Relaxed structures: P42/mnm CoGa3(100) on F-43m ZnTe(110)

2 cells of CoGa3(100) on 3 of ZnTe(110), with [010] along [001]; the film is strained by +1.6% and −1.2% in the plane and +0.0% along its normal. The learned potential PET-MAD placed the film on the substrate, for up to three pairs of terminations. DFT then relaxed up to 6 Å on each side of the interface, with the rest of the substrate held and the rest of the film rigid, and the same atoms of each slab alone.

The interface (16 Co, 48 Ga, 27 Te and 27 Zn atoms), relaxed in r2SCAN+rVV10:
118
Lattice="0 6.0853 0 -12.909 0 0 0 0 44.8" pbc="T T F"
Te -10.761 4.4 6.865
Te -6.458 4.4 6.865
Te -2.155 4.4 6.865
Zn -8.611 5.62 7.593
Zn -4.308 5.62 7.593
Zn -0.005 5.62 7.593
Zn -10.759 3.059 9.126
Zn -6.456 3.059 9.126
Zn -2.153 3.059 9.126
Te -8.609 1.528 9.231
Te -4.306 1.528 9.231
Te -0.003 1.528 9.231
Te -10.757 4.547 11.334
Te -6.454 4.547 11.334
Te -2.151 4.547 11.334
Zn -8.605 6.075 11.378
Zn -4.302 6.075 11.378
Zn 0.001 6.075 11.378
Te -8.606 1.521 13.5
Te -4.303 1.521 13.5
Te 0 1.521 13.5
Zn -10.758 3.043 13.5
Zn -6.455 3.043 13.5
Zn -2.151 3.043 13.5
Zn -8.606 0 15.652
Zn -4.303 0 15.652
Zn 0 0 15.652
Te -10.758 4.564 15.652
Te -6.455 4.564 15.652
Te -2.151 4.564 15.652
Te -8.606 1.521 17.803
Te -4.303 1.521 17.803
Te 0 1.521 17.803
Zn -10.758 3.043 17.803
Zn -6.455 3.043 17.803
Zn -2.151 3.043 17.803
Zn -0.003 0.003 19.948
Te -6.457 4.571 19.893
Zn -8.634 6.073 19.945
Zn -4.281 6.074 19.947
Te -10.762 4.56 19.974
Te -2.154 4.561 19.974
Zn -6.461 2.869 21.871
Te -0.006 1.658 21.998
Te -8.648 1.412 22.16
Te -4.274 1.413 22.162
Zn -10.674 3.085 22.162
Zn -2.247 3.086 22.163
Te -6.467 4.428 23.971
Zn -0.009 0.411 24.293
Te -10.922 4.572 24.449
Zn -8.365 0.141 24.539
Zn -4.569 0.14 24.539
Te -2.01 4.578 24.451
Ga -6.47 2.135 25.287
Ga -0.014 2.894 25.482
Co -9.774 5.587 26.566
Co -3.165 5.588 26.567
Ga -11.355 1.164 26.671
Ga -1.591 1.169 26.679
Ga -8.304 1.315 26.754
Ga -4.636 1.315 26.753
Ga -8.022 4.177 27.393
Ga -4.916 4.175 27.394
Ga -11.373 4.272 27.72
Ga -1.564 4.274 27.721
Co -6.47 2.394 27.841
Co -0.015 2.465 27.868
Ga -6.469 0.218 28.635
Ga -9.642 0.13 28.776
Ga -3.307 0.126 28.778
Ga -0.012 0.332 28.842
Ga -4.902 2.45 29.661
Ga -11.346 2.455 29.701
Ga -8.038 2.45 29.66
Ga -1.593 2.454 29.701
Co -6.468 4.271 29.689
Co -0.013 4.321 29.769
Co -9.684 1.257 30.84
Co -3.257 1.257 30.84
Ga -11.24 5.467 30.891
Ga -8.117 5.459 30.862
Ga -4.831 5.467 30.873
Ga -1.709 5.458 30.879
Ga -9.695 3.36 31.829
Ga -6.469 3.362 31.836
Ga -3.24 3.36 31.829
Ga -0.014 3.362 31.836
Ga -11.238 1.28 32.782
Ga -8.136 1.262 32.762
Ga -4.784 1.28 32.782
Ga -1.681 1.262 32.762
Co -9.697 5.458 32.768
Co -3.242 5.458 32.768
Co -6.469 2.43 33.947
Co -0.015 2.43 33.947
Ga -11.345 4.273 33.978
Ga -8.049 4.272 33.979
Ga -4.89 4.273 33.978
Ga -1.594 4.272 33.979
Ga -9.689 0.383 34.845
Ga -3.234 0.383 34.845
Ga -6.468 0.351 34.905
Ga -0.014 0.351 34.905
Co -6.468 4.336 35.799
Co -0.013 4.336 35.799
Ga -11.473 2.467 36.102
Ga -7.918 2.458 36.087
Ga -5.019 2.467 36.102
Ga -1.464 2.458 36.087
Co -9.697 1.16 36.933
Co -3.242 1.16 36.933
Ga -8.159 5.45 37.042
Ga -1.705 5.45 37.042
Ga -11.239 5.452 37.038
Ga -4.784 5.452 37.038
Ga -9.681 3.243 37.971
Ga -3.226 3.243 37.971

The strained slab of P42/mnm CoGa3(100) alone (16 Co and 48 Ga atoms), relaxed in r2SCAN+rVV10:
64
Lattice="0 6.0853 0 -12.909 0 0 0 0 25.6" pbc="T T F"
Ga -11.944 5.237 6.776
Ga -7.39 5.119 6.905
Ga -4.845 1.183 7.717
Ga -1.608 1.16 7.694
Ga -8.249 1.477 7.721
Co -3.231 5.631 7.731
Co -9.69 5.721 7.722
Ga -11.104 1.512 7.76
Ga -5.053 4.188 8.283
Ga -1.44 4.165 8.284
Co -0.018 2.345 8.885
Co -6.476 2.354 8.882
Ga -11.106 4.061 8.926
Ga -8.389 4.016 8.989
Ga -12.872 0.175 9.722
Ga -6.53 0.17 9.706
Ga -3.238 0.045 9.874
Ga -9.695 0.262 9.895
Ga -4.888 2.434 10.665
Ga -1.599 2.43 10.673
Ga -11.411 2.315 10.832
Ga -7.962 2.285 10.85
Co -12.892 4.217 10.761
Co -6.508 4.216 10.759
Co -3.248 1.239 11.882
Ga -4.857 5.438 11.949
Ga -1.642 5.43 11.946
Co -9.705 1.198 11.994
Ga -11.28 5.421 11.959
Ga -8.127 5.415 11.95
Ga -9.7 3.33 12.895
Ga -6.473 3.332 12.902
Ga -3.245 3.33 12.895
Ga -0.019 3.332 12.902
Ga -8.141 1.233 13.828
Ga -1.686 1.233 13.828
Ga -11.243 1.25 13.847
Ga -4.788 1.25 13.847
Co -9.701 5.428 13.833
Co -3.247 5.428 13.833
Co -6.474 2.4 15.013
Co -0.019 2.4 15.013
Ga -11.35 4.243 15.044
Ga -8.053 4.243 15.045
Ga -4.895 4.243 15.044
Ga -1.599 4.243 15.045
Ga -9.693 0.354 15.911
Ga -3.239 0.354 15.911
Ga -6.473 0.321 15.971
Ga -0.018 0.321 15.971
Co -6.473 4.306 16.864
Co -0.018 4.306 16.864
Ga -11.478 2.438 17.167
Ga -7.923 2.428 17.153
Ga -5.024 2.438 17.167
Ga -1.468 2.428 17.153
Co -9.701 1.131 17.998
Co -3.247 1.131 17.998
Ga -11.243 5.422 18.103
Ga -8.164 5.42 18.108
Ga -4.789 5.422 18.103
Ga -1.709 5.42 18.108
Ga -9.685 3.213 19.036
Ga -3.231 3.213 19.036

The interface (16 Co, 48 Ga, 27 Te and 27 Zn atoms), relaxed in r2SCAN+rVV10:
118
Lattice="0 6.0853 0 -12.909 0 0 0 0 44.8" pbc="T T F"
Te -10.761 4.4 7.098
Te -6.458 4.4 7.098
Te -2.155 4.4 7.098
Zn -8.611 5.62 7.826
Zn -4.308 5.62 7.826
Zn -0.005 5.62 7.826
Zn -10.759 3.059 9.359
Zn -6.456 3.059 9.359
Zn -2.153 3.059 9.359
Te -8.609 1.528 9.463
Te -4.306 1.528 9.463
Te -0.003 1.528 9.463
Te -10.757 4.547 11.567
Te -6.454 4.547 11.567
Te -2.151 4.547 11.567
Zn -8.605 6.075 11.61
Zn -4.302 6.075 11.61
Zn 0.001 6.075 11.61
Te -8.606 1.521 13.733
Te -4.303 1.521 13.733
Te 0 1.521 13.733
Zn -10.758 3.043 13.733
Zn -6.455 3.043 13.733
Zn -2.151 3.043 13.733
Zn -8.606 0 15.884
Zn -4.303 0 15.884
Zn 0 0 15.884
Te -10.758 4.564 15.884
Te -6.455 4.564 15.884
Te -2.151 4.564 15.884
Te -8.606 1.521 18.036
Te -4.303 1.521 18.036
Te 0 1.521 18.036
Zn -10.758 3.043 18.036
Zn -6.455 3.043 18.036
Zn -2.151 3.043 18.036
Te -10.799 4.604 20.137
Te -6.437 4.604 20.139
Zn -8.618 6.024 20.111
Te -2.164 4.575 20.174
Zn -4.274 0.07 20.265
Zn -0.054 0.067 20.262
Zn -10.678 2.962 22.14
Zn -6.575 2.964 22.141
Te -8.627 1.372 22.295
Te -12.881 1.608 22.441
Te -4.374 1.611 22.445
Zn -2.171 3.181 22.437
Te -2.184 5.154 24.192
Te -10.668 4.34 24.421
Te -6.618 4.343 24.422
Zn -8.649 0.207 24.753
Zn -12.56 0.253 24.836
Zn -4.73 0.252 24.837
Ga -10.054 2.066 26.074
Ga -7.245 2.074 26.086
Ga -3.79 2.35 26.128
Ga -0.609 2.342 26.139
Co -8.646 4.144 26.108
Co -2.195 3.925 26.301
Co -11.901 1.074 27.223
Co -5.401 1.076 27.222
Ga -3.852 5.286 27.22
Ga -0.535 5.281 27.218
Ga -10.243 5.406 27.27
Ga -7.053 5.403 27.273
Ga -11.825 3.179 28.205
Ga -8.663 3.244 28.23
Ga -5.46 3.18 28.209
Ga -2.205 3.155 28.359
Ga -10.392 1.105 29.226
Ga -6.904 1.108 29.227
Ga -3.908 1.059 29.186
Ga -0.482 1.059 29.184
Co -11.85 5.268 29.159
Co -5.442 5.268 29.161
Co -8.65 2.186 30.334
Co -2.193 2.166 30.384
Ga -10.228 4.056 30.385
Ga -7.101 4.077 30.355
Ga -3.81 4.05 30.403
Ga -0.606 4.073 30.375
Ga -11.871 0.062 31.32
Ga -8.643 0.065 31.314
Ga -5.417 0.062 31.32
Ga -2.189 0.065 31.314
Ga -10.173 2.139 32.273
Ga -3.718 2.139 32.273
Ga -7.086 2.205 32.26
Ga -0.632 2.205 32.26
Co -8.658 4.054 32.282
Co -2.204 4.054 32.282
Co -11.882 0.998 33.435
Co -5.428 0.998 33.435
Ga -6.96 5.191 33.465
Ga -0.505 5.191 33.465
Ga -10.293 5.264 33.499
Ga -3.838 5.264 33.499
Ga -11.828 3.085 34.406
Ga -8.675 3.086 34.355
Ga -5.374 3.085 34.406
Ga -2.22 3.086 34.355
Co -11.881 5.182 35.345
Co -5.427 5.182 35.345
Ga -6.952 1.026 35.363
Ga -0.498 1.026 35.363
Ga -10.414 0.951 35.644
Ga -3.959 0.951 35.644
Co -8.655 2.244 36.417
Co -2.201 2.244 36.417
Ga -10.181 4.021 36.573
Ga -7.13 3.993 36.587
Ga -3.727 4.021 36.573
Ga -0.675 3.993 36.587
Ga -8.378 0.248 37.584
Ga -1.924 0.248 37.584
Ga -12.127 0.068 37.723
Ga -5.673 0.068 37.723

The strained slab of P42/mnm CoGa3(100) alone (16 Co and 48 Ga atoms), relaxed in r2SCAN+rVV10:
64
Lattice="0 6.0853 0 -12.909 0 0 0 0 25.6" pbc="T T F"
Ga -10.262 2.308 7.021
Ga -7.069 2.309 7.029
Ga -3.807 2.308 7.02
Ga -0.614 2.309 7.028
Co -8.665 3.959 7.094
Co -2.21 3.959 7.094
Ga -10.379 5.42 7.786
Ga -6.948 5.419 7.784
Ga -3.924 5.42 7.785
Ga -0.494 5.419 7.782
Co -11.891 1.143 8.179
Co -5.437 1.143 8.179
Ga -11.886 3.264 9.13
Ga -5.431 3.264 9.13
Ga -8.682 3.385 9.223
Ga -2.227 3.385 9.222
Ga -10.326 1.072 10.033
Ga -6.998 1.073 10.034
Ga -3.871 1.072 10.033
Ga -0.543 1.073 10.034
Co -11.885 5.341 10.041
Co -5.43 5.341 10.041
Co -8.663 2.238 11.229
Co -2.208 2.238 11.229
Ga -7.09 4.154 11.247
Ga -0.635 4.154 11.247
Ga -10.262 4.133 11.279
Ga -3.808 4.133 11.279
Ga -11.886 0.132 12.191
Ga -8.657 0.135 12.184
Ga -5.431 0.132 12.191
Ga -2.203 0.135 12.184
Ga -10.187 2.209 13.143
Ga -3.732 2.209 13.143
Ga -7.1 2.275 13.13
Ga -0.646 2.275 13.13
Co -8.672 4.124 13.153
Co -2.218 4.124 13.153
Co -11.896 1.068 14.306
Co -5.442 1.068 14.306
Ga -6.974 5.261 14.335
Ga -0.519 5.261 14.335
Ga -10.307 5.335 14.369
Ga -3.852 5.335 14.369
Ga -8.689 3.156 15.226
Ga -2.235 3.156 15.226
Ga -11.842 3.156 15.276
Ga -5.388 3.156 15.276
Ga -6.966 1.096 16.233
Ga -0.512 1.096 16.233
Co -11.895 5.252 16.215
Co -5.441 5.252 16.215
Ga -10.428 1.021 16.514
Ga -3.973 1.021 16.514
Co -8.669 2.314 17.288
Co -2.215 2.314 17.288
Ga -10.195 4.091 17.443
Ga -3.741 4.091 17.443
Ga -7.144 4.063 17.458
Ga -0.689 4.063 17.458
Ga -8.392 0.318 18.455
Ga -1.938 0.318 18.455
Ga -12.142 0.138 18.593
Ga -5.687 0.138 18.593

The interface (16 Co, 48 Ga, 27 Te and 27 Zn atoms), relaxed in r2SCAN+rVV10:
118
Lattice="0 6.0853 0 -12.909 0 0 0 0 44.8" pbc="T T F"
Te -10.761 4.4 7.292
Te -6.458 4.4 7.292
Te -2.155 4.4 7.292
Zn -8.611 5.62 8.021
Zn -4.308 5.62 8.021
Zn -0.005 5.62 8.021
Zn -10.759 3.059 9.553
Zn -6.456 3.059 9.553
Zn -2.153 3.059 9.553
Te -8.609 1.528 9.658
Te -4.306 1.528 9.658
Te -0.003 1.528 9.658
Te -10.757 4.547 11.761
Te -6.454 4.547 11.761
Te -2.151 4.547 11.761
Zn -8.605 6.075 11.805
Zn -4.302 6.075 11.805
Zn 0.001 6.075 11.805
Te -8.606 1.521 13.928
Te -4.303 1.521 13.928
Te 0 1.521 13.928
Zn -10.758 3.043 13.928
Zn -6.455 3.043 13.928
Zn -2.151 3.043 13.928
Zn -8.606 0 16.079
Zn -4.303 0 16.079
Zn 0 0 16.079
Te -10.758 4.564 16.079
Te -6.455 4.564 16.079
Te -2.151 4.564 16.079
Te -8.606 1.521 18.23
Te -4.303 1.521 18.23
Te 0 1.521 18.23
Zn -10.758 3.043 18.23
Zn -6.455 3.043 18.23
Zn -2.151 3.043 18.23
Te -2.148 4.574 20.335
Te -10.763 4.561 20.409
Te -6.442 4.561 20.409
Zn -12.883 6.083 20.376
Zn -8.603 6.073 20.352
Zn -4.322 6.084 20.377
Te -8.601 1.707 22.336
Zn -2.147 2.827 22.27
Te -12.892 1.395 22.601
Te -4.309 1.394 22.603
Zn -10.872 3.064 22.598
Zn -6.329 3.062 22.597
Zn -8.597 0.248 24.438
Te -2.143 4.297 24.455
Te -10.685 4.769 24.756
Te -6.509 4.77 24.753
Zn -3.943 0.047 25.031
Zn -0.338 0.045 25.023
Ga -2.142 1.835 25.989
Ga -8.59 1.81 26.207
Ga -12.001 1.702 26.499
Ga -5.211 1.7 26.496
Co -11.869 5.53 27.147
Co -5.328 5.529 27.147
Ga -10.397 3.619 27.219
Ga -6.806 3.626 27.218
Ga -3.767 3.784 27.175
Ga -0.526 3.791 27.172
Ga -10.094 0.638 28.236
Ga -7.1 0.637 28.244
Ga -3.614 0.588 28.32
Ga -0.672 0.586 28.326
Co -2.143 2.522 28.373
Co -8.599 2.59 28.385
Ga -11.796 4.731 29.316
Ga -8.599 4.664 29.32
Ga -5.404 4.732 29.317
Ga -2.144 4.585 29.41
Co -8.597 0.689 30.241
Ga -10.17 2.517 30.242
Ga -7.026 2.518 30.242
Ga -3.733 2.504 30.221
Ga -0.555 2.505 30.223
Co -2.143 0.647 30.27
Co -11.822 3.699 31.4
Co -5.375 3.699 31.4
Ga -10.253 5.586 31.441
Ga -3.826 5.58 31.438
Ga -0.472 5.571 31.449
Ga -6.953 5.576 31.452
Ga -11.824 1.595 32.376
Ga -8.598 1.593 32.383
Ga -5.369 1.595 32.376
Ga -2.143 1.593 32.383
Ga -10.264 3.692 33.315
Ga -6.914 3.674 33.334
Ga -3.809 3.692 33.315
Ga -0.459 3.674 33.334
Co -11.825 5.588 33.323
Co -5.37 5.588 33.323
Ga -10.188 0.717 34.541
Ga -7.006 0.718 34.539
Ga -3.733 0.717 34.541
Ga -0.551 0.718 34.539
Co -8.6 2.517 34.481
Co -2.145 2.517 34.481
Ga -11.818 4.549 35.384
Ga -5.363 4.549 35.384
Ga -8.594 4.57 35.459
Ga -2.139 4.57 35.459
Co -8.592 0.632 36.359
Co -2.138 0.632 36.359
Ga -10.122 2.419 36.822
Ga -7.06 2.41 36.83
Ga -3.668 2.419 36.822
Ga -0.605 2.41 36.83
Co -11.819 3.914 37.476
Co -5.365 3.914 37.476
Ga -10.217 5.555 37.556
Ga -6.97 5.557 37.554
Ga -3.763 5.555 37.556
Ga -0.515 5.557 37.554

The strained slab of P42/mnm CoGa3(100) alone (16 Co and 48 Ga atoms), relaxed in r2SCAN+rVV10:
64
Lattice="0 6.0853 0 -12.909 0 0 0 0 25.6" pbc="T T F"
Ga -12.799 0.746 6.856
Ga -3.558 5.827 6.984
Ga -2.162 1.826 7.194
Ga -5.474 1.569 7.481
Ga -3.923 3.603 8.123
Ga -0.506 3.808 8.346
Ga -10.202 3.869 8.321
Ga -6.897 3.73 8.366
Co -11.837 5.472 8.398
Co -5.405 5.561 8.47
Ga -10.159 0.907 8.914
Ga -7.242 0.685 9.31
Ga -0.613 0.697 9.499
Co -8.658 2.613 9.535
Co -2.136 2.601 9.548
Ga -3.711 0.75 9.559
Ga -8.663 4.707 10.516
Ga -5.375 4.693 10.524
Ga -2.204 4.699 10.454
Ga -11.757 4.769 10.534
Co -8.579 0.705 11.449
Ga -10.216 2.465 11.367
Ga -7.066 2.554 11.401
Ga -0.595 2.58 11.411
Co -2.149 0.686 11.464
Ga -3.655 2.6 11.454
Co -11.822 3.71 12.6
Co -5.381 3.705 12.602
Ga -10.27 5.619 12.623
Ga -6.93 5.597 12.621
Ga -3.809 5.595 12.638
Ga -0.486 5.583 12.63
Ga -11.825 1.611 13.569
Ga -8.599 1.609 13.576
Ga -5.371 1.611 13.569
Ga -2.145 1.609 13.576
Ga -10.265 3.708 14.508
Ga -6.915 3.69 14.527
Ga -3.811 3.708 14.508
Ga -0.461 3.69 14.527
Co -11.826 5.604 14.516
Co -5.372 5.604 14.516
Ga -10.189 0.733 15.734
Ga -7.007 0.734 15.732
Ga -3.735 0.733 15.734
Ga -0.553 0.734 15.732
Co -8.601 2.533 15.674
Co -2.147 2.533 15.674
Ga -11.819 4.565 16.577
Ga -5.365 4.565 16.577
Ga -8.595 4.586 16.651
Ga -2.141 4.586 16.651
Co -8.594 0.648 17.552
Co -2.139 0.648 17.552
Ga -10.124 2.435 18.015
Ga -7.061 2.426 18.023
Ga -3.669 2.435 18.015
Ga -0.607 2.426 18.023
Co -11.821 3.93 18.669
Co -5.366 3.93 18.669
Ga -10.219 5.571 18.749
Ga -6.971 5.573 18.747
Ga -3.764 5.571 18.749
Ga -0.517 5.573 18.747
